Relaxed crystal structures

ZnTe (P6422), relaxed in HSEsol:
{"group": "P6_422", "cell": {"a": 4.267, "c": 9.587}, "sites": [["Zn", "3c", 0.5, 0, 0], ["Te", "3d", 0.5, 0, 0.5]]}

Zn3Al2Te6 (C2), relaxed in HSEsol:
{"group": "C2", "cell": {"a": 13.47, "b": 5.971, "c": 8.453, "beta": 109.35}, "sites": [["Al", "4c", 0.3341, 0, 0.163], ["Zn", "4c", 0.6604, 0.0049, 0.323], ["Zn", "2b", 0, 0.0371, 0.5], ["Te", "4c", -0.0027, 0.2428, 0.228], ["Te", "4c", 0.3334, 0.2583, 0.4171], ["Te", "4c", 0.6571, 0.2751, 0.0749]]}

ZnTe (P42/mnm), relaxed in HSEsol:
{"group": "P4_2/mnm", "cell": {"a": 7.393, "c": 4.313}, "sites": [["Zn", "4f", 0.1724, 0.1724, 0], ["Te", "4g", 0.1873, -0.1873, 0]]}

Zn3Al2Te6 (P31m), relaxed in HSEsol:
{"group": "P31m", "cell": {"a": 7.354, "c": 6.954}, "sites": [["Al", "2b", "1/3", "2/3", 0], ["Zn", "3c", 0.3189, 0, 0.4938], ["Te", "3c", 0.3224, 0, 0.1132], ["Te", "2b", "1/3", "2/3", 0.6201], ["Te", "1a", 0, 0, 0.6438]]}

Zn3Al2Te6 (Cm), relaxed in HSEsol:
{"group": "Cm", "cell": {"a": 7.366, "b": 12.767, "c": 7.307, "beta": 109.43}, "sites": [["Al", "4b", 0, 0.334, 0], ["Zn", "2a", 0.5262, 0, 0.496], ["Zn", "4b", -0.0103, 0.1597, 0.4958], ["Te", "2a", 0.3594, 0, 0.1159], ["Te", "4b", -0.1231, 0.1611, 0.1127], ["Te", "2a", -0.1087, 0, 0.654], ["Te", "4b", -0.1256, 0.3347, 0.6179]]}

Zn3Al2Te6 (R3), relaxed in HSEsol:
{"group": "R3", "cell": {"a": 7.35, "c": 20.798}, "sites": [["Al", "3a", 0, 0, 0.331], ["Al", "3a", 0, 0, 0.6666], ["Zn", "9b", 0.3565, 0.0177, 0.164], ["Te", "9b", 0.322, -0.001, 0.0374], ["Te", "3a", 0, 0, 0.2041], ["Te", "3a", 0, 0, 0.5397], ["Te", "3a", 0, 0, 0.8842]]}

Zn3Al2Te6 (Pmm2), relaxed in HSEsol:
{"group": "Pmm2", "cell": {"a": 4.21, "b": 12.649, "c": 6.098}, "sites": [["Al", "2h", 0.5, 0.1547, 0.5], ["Zn", "2g", 0, 0.3262, -0.0078], ["Zn", "1d", 0.5, 0.5, 0.5047], ["Te", "1c", 0.5, 0, 0.2332], ["Te", "2g", 0, 0.1542, 0.7615], ["Te", "2h", 0.5, 0.3296, 0.254], ["Te", "1b", 0, 0.5, 0.7582]]}

AgZn2AlTe4 (I-4), relaxed in HSEsol:
{"group": "I-4", "cell": {"a": 6.132, "c": 12.28}, "sites": [["Zn", "2a", 0, 0, 0], ["Al", "2b", 0, 0, 0.5], ["Zn", "2c", 0, 0.5, 0.25], ["Ag", "2d", 0, 0.5, 0.75], ["Te", "8g", 0.244, 0.2599, 0.122]]}

Zn3Al2Te6 (P1), relaxed in HSEsol:
{"group": "P1", "cell": {"a": 7.307, "b": 7.312, "c": 8.111, "alpha": 63.53, "beta": 89.79, "gamma": 119.97}, "sites": [["Al", "1a", 0.3333, 0.6667, 0], ["Al", "1a", 0.1782, 0.6784, 0.4741], ["Zn", "1a", 0.6786, 0.3494, -0.008], ["Zn", "1a", 0.8668, 0.0478, 0.4673], ["Zn", "1a", 0.5004, 0.3705, 0.4608], ["Te", "1a", 0.2858, 0.9394, 0.0994], ["Te", "1a", 0.9713, 0.2531, 0.0968], ["Te", "1a", 0.6593, 0.6351, 0.0902], ["Te", "1a", 0.1277, 0.2563, 0.6346], ["Te", "1a", 0.8021, 0.6043, 0.6054], ["Te", "1a", 0.4665, 0.938, 0.6082]]}
